Relaxed surfaces of ThIrSn (P-62m)

Miller indices refer to the conventional cell with roughly a = 7.5 Å, c = 4.1 Å. A slab's termination, or an adsorbate's site, needn't be the most stable one. Unless it was free, the lattice is the bulk crystal's, which may come from another functional.

A (11-21) slab (9 Ir, 9 Sn and 9 Th atoms), relaxed in RPBE with the first 15 atoms held:
27
Lattice="8.6905 0 0 -1.3501 8.585 0 0 0 22.6521" pbc="T T F"
Ir 8.209 2.985 6.934
Ir 1.673 8.573 6.934
Th 5.372 2.053 6.975
Sn 6.578 5.281 6.999
Th 1.193 5.626 6.975
Sn 4.195 7.318 6.999
Th 7.338 8.582 7.544
Sn 2.161 2.528 7.796
Ir 4.045 4.731 8.029
Ir 6.342 0.641 9.373
Ir -0.352 6.365 9.373
Th 7.936 3.295 9.623
Th 2.022 8.352 9.623
Sn 4.678 2.916 10.08
Sn 2.154 5.074 10.08
Th 5.375 6.287 10.238
Sn 0.224 0.262 10.703
Ir 2.018 2.36 10.734
Ir 6.267 4.046 12.104
Ir 3.023 6.819 12.104
Th 6.03 0.966 12.417
Th 0.018 6.107 12.417
Th 3.448 4.033 12.944
Sn 2.697 0.643 13.084
Sn 0.216 2.764 13.084
Ir 7.215 8.439 13.271
Sn 5.497 6.43 13.717

A (11-21) slab with C added as an adsorbate (1 C, 9 Ir, 9 Sn and 9 Th atoms), relaxed in RPBE with the first 14 atoms held:
28
Lattice="8.6905 0 0 -1.3501 8.585 0 0 0 22.6521" pbc="T T F"
Sn 5.477 6.405 6.4
Ir 7.193 8.412 6.815
Sn 2.675 0.615 7.048
Sn 0.192 2.738 7.048
Th 3.429 4.01 7.199
Th 6.001 0.954 7.711
Th 0.01 6.076 7.711
Ir 6.257 4.031 8.033
Ir 3.01 6.807 8.033
Sn 0.157 0.183 9.381
Ir 1.997 2.335 9.373
Th 5.369 6.279 9.874
Sn 4.678 2.916 10.072
Sn 2.154 5.074 10.072
Th 7.935 3.284 10.415
Th 2.029 8.359 10.465
Ir 6.333 0.634 10.63
Ir -0.351 6.339 10.672
Ir 4.027 4.763 12.093
Sn 2.185 2.555 12.302
Th -1.319 8.501 12.666
Ir 8.134 2.947 13.137
Sn 6.541 5.256 13.078
Sn 4.19 7.362 13.06
Th 5.447 2.071 13.183
Th 1.078 5.595 13.235
Ir 3.224 0.272 13.342
C 0.516 7.741 14.031

A (11-21) slab with C added as an adsorbate (1 C, 9 Ir, 9 Sn and 9 Th atoms), relaxed in RPBE with the first 14 atoms held:
28
Lattice="8.6905 0 0 -1.3501 8.585 0 0 0 22.6521" pbc="T T F"
Sn 5.477 6.405 6.4
Ir 7.193 8.412 6.815
Sn 2.675 0.615 7.048
Sn 0.192 2.738 7.048
Th 3.429 4.01 7.199
Th 6.001 0.954 7.711
Th 0.01 6.076 7.711
Ir 6.257 4.031 8.033
Ir 3.01 6.807 8.033
Sn 0.157 0.183 9.381
Ir 1.997 2.335 9.373
Th 5.369 6.279 9.874
Sn 4.678 2.916 10.072
Sn 2.154 5.074 10.072
Th 7.96 3.249 10.485
Th 1.973 8.368 10.485
Ir 6.259 0.601 10.711
Ir -0.379 6.277 10.711
Sn 2.287 2.675 12.142
Ir 4.105 4.801 12.133
Th 7.084 8.285 12.558
Th 5.404 2.01 13.178
Sn 6.687 5.037 13.156
Th 1.146 5.65 13.179
Sn 3.937 7.389 13.155
Ir 2.64 0.162 13.385
Ir -0.25 2.633 13.385
C 1.185 1.386 13.88

A (11-21) slab (9 Ir, 9 Sn and 9 Th atoms), relaxed in RPBE with the first 14 atoms held:
27
Lattice="8.6905 0 0 -1.3501 8.585 0 0 0 22.6521" pbc="T T F"
Sn 5.477 6.405 6.4
Ir 7.193 8.412 6.815
Sn 2.675 0.615 7.048
Sn 0.192 2.738 7.048
Th 3.429 4.01 7.199
Th 6.001 0.954 7.711
Th 0.01 6.076 7.711
Ir 6.257 4.031 8.033
Ir 3.01 6.807 8.033
Sn 0.157 0.183 9.381
Ir 1.997 2.335 9.373
Th 5.369 6.279 9.874
Sn 4.678 2.916 10.072
Sn 2.154 5.074 10.072
Th 7.929 3.311 10.438
Th 2.038 8.348 10.438
Ir 6.346 0.63 10.737
Ir -0.364 6.368 10.738
Ir 4.04 4.726 12.123
Sn 2.154 2.521 12.33
Th 7.335 8.581 12.586
Th 5.372 2.051 13.149
Ir 8.188 2.966 13.147
Sn 6.579 5.271 13.131
Th 1.191 5.629 13.148
Sn 4.185 7.318 13.131
Ir 1.66 8.552 13.147
